Relaxed crystal structures

MgIr2S4 (Fd-3m), relaxed in r2SCAN+rVV10:
{"group": "Fd-3m", "origin": 2, "cell": {"a": 10.122}, "sites": [["Mg", "8a", 0.125, 0.125, 0.125], ["Ir", "16d", 0.5, 0.5, 0.5], ["S", "32e", 0.2661, 0.2661, 0.2661]]}

MgRh2S4 (Fd-3m), relaxed in r2SCAN+rVV10:
{"group": "Fd-3m", "origin": 2, "cell": {"a": 10.083}, "sites": [["Mg", "8a", 0.125, 0.125, 0.125], ["Rh", "16d", 0.5, 0.5, 0.5], ["S", "32e", 0.2651, 0.2651, 0.2651]]}

Mg15RuS16 (Im-3m), relaxed in r2SCAN+rVV10:
{"group": "Im-3m", "cell": {"a": 10.327}, "sites": [["Ru", "2a", 0, 0, 0], ["Mg", "6b", 0, 0.5, 0.5], ["Mg", "24h", 0, 0.2483, 0.2483], ["S", "12e", 0.2403, 0, 0], ["S", "8c", 0.25, 0.25, 0.25], ["S", "12d", 0.25, 0, 0.5]]}

Mg17OsS18 (P4/mmm), relaxed in r2SCAN+rVV10:
{"group": "P4/mmm", "cell": {"a": 10.971, "c": 5.154}, "sites": [["Os", "1a", 0, 0, 0], ["Mg", "4l", 0.3311, 0, 0], ["Mg", "4j", 0.3329, 0.3329, 0], ["Mg", "4k", 0.1648, 0.1648, 0.5], ["Mg", "4o", 0.1658, 0.5, 0.5], ["Mg", "1d", 0.5, 0.5, 0.5], ["S", "4j", 0.1586, 0.1586, 0], ["S", "4n", 0.1673, 0.5, 0], ["S", "1c", 0.5, 0.5, 0], ["S", "1b", 0, 0, 0.5], ["S", "4m", 0.3336, 0, 0.5], ["S", "4k", 0.3324, 0.3324, 0.5]]}

Mg17OsS18 (Pmmm), relaxed in r2SCAN+rVV10:
{"group": "Pmmm", "cell": {"a": 3.672, "b": 10.929, "c": 15.475}, "sites": [["Os", "1a", 0, 0, 0], ["Mg", "2m", 0, 0.329, 0], ["Mg", "2q", 0, 0, 0.3317], ["Mg", "4u", 0, 0.3327, 0.332], ["Mg", "4v", 0.5, 0.1637, 0.164], ["Mg", "2p", 0.5, 0.1661, 0.5], ["Mg", "2t", 0.5, 0.5, 0.165], ["Mg", "1h", 0.5, 0.5, 0.5], ["S", "2q", 0, 0, 0.1593], ["S", "1c", 0, 0, 0.5], ["S", "4u", 0, 0.3321, 0.1645], ["S", "2n", 0, 0.3331, 0.5], ["S", "2o", 0.5, 0.1479, 0], ["S", "1f", 0.5, 0.5, 0], ["S", "4v", 0.5, 0.1657, 0.3321], ["S", "2t", 0.5, 0.5, 0.3322]]}

Mg19OsS20 (Pmmm), relaxed in r2SCAN+rVV10:
{"group": "Pmmm", "cell": {"a": 3.67, "b": 7.295, "c": 25.813}, "sites": [["Os", "1a", 0, 0, 0], ["Mg", "1e", 0, 0.5, 0], ["Mg", "2q", 0, 0, 0.1977], ["Mg", "2q", 0, 0, 0.3993], ["Mg", "2r", 0, 0.5, 0.1979], ["Mg", "2r", 0, 0.5, 0.3993], ["Mg", "4v", 0.5, 0.2461, 0.0976], ["Mg", "4v", 0.5, 0.2498, 0.2987], ["Mg", "2p", 0.5, 0.25, 0.5], ["S", "2q", 0, 0, 0.0953], ["S", "2q", 0, 0, 0.2986], ["S", "1c", 0, 0, 0.5], ["S", "2r", 0, 0.5, 0.0971], ["S", "2r", 0, 0.5, 0.2986], ["S", "1g", 0, 0.5, 0.5], ["S", "2o", 0.5, 0.2227, 0], ["S", "4v", 0.5, 0.2495, 0.1981], ["S", "4v", 0.5, 0.25, 0.3993]]}

Mg19OsS20 (R-3m), relaxed in r2SCAN+rVV10:
{"group": "R-3m", "cell": {"a": 3.675, "c": 177.657}, "sites": [["Os", "3a", 0, 0, 0], ["Mg", "3b", 0, 0, 0.5], ["Mg", "6c", 0, 0, 0.3484], ["Mg", "6c", 0, 0, 0.3015], ["Mg", "6c", 0, 0, 0.0487], ["Mg", "6c", 0, 0, 0.3989], ["Mg", "6c", 0, 0, 0.2509], ["Mg", "6c", 0, 0, 0.0993], ["Mg", "6c", 0, 0, 0.4494], ["Mg", "6c", 0, 0, 0.2004], ["Mg", "6c", 0, 0, 0.1498], ["S", "6c", 0, 0, 0.3269], ["S", "6c", 0, 0, 0.0234], ["S", "6c", 0, 0, 0.3736], ["S", "6c", 0, 0, 0.2762], ["S", "6c", 0, 0, 0.074], ["S", "6c", 0, 0, 0.4242], ["S", "6c", 0, 0, 0.2256], ["S", "6c", 0, 0, 0.1245], ["S", "6c", 0, 0, 0.4747], ["S", "6c", 0, 0, 0.1751]]}
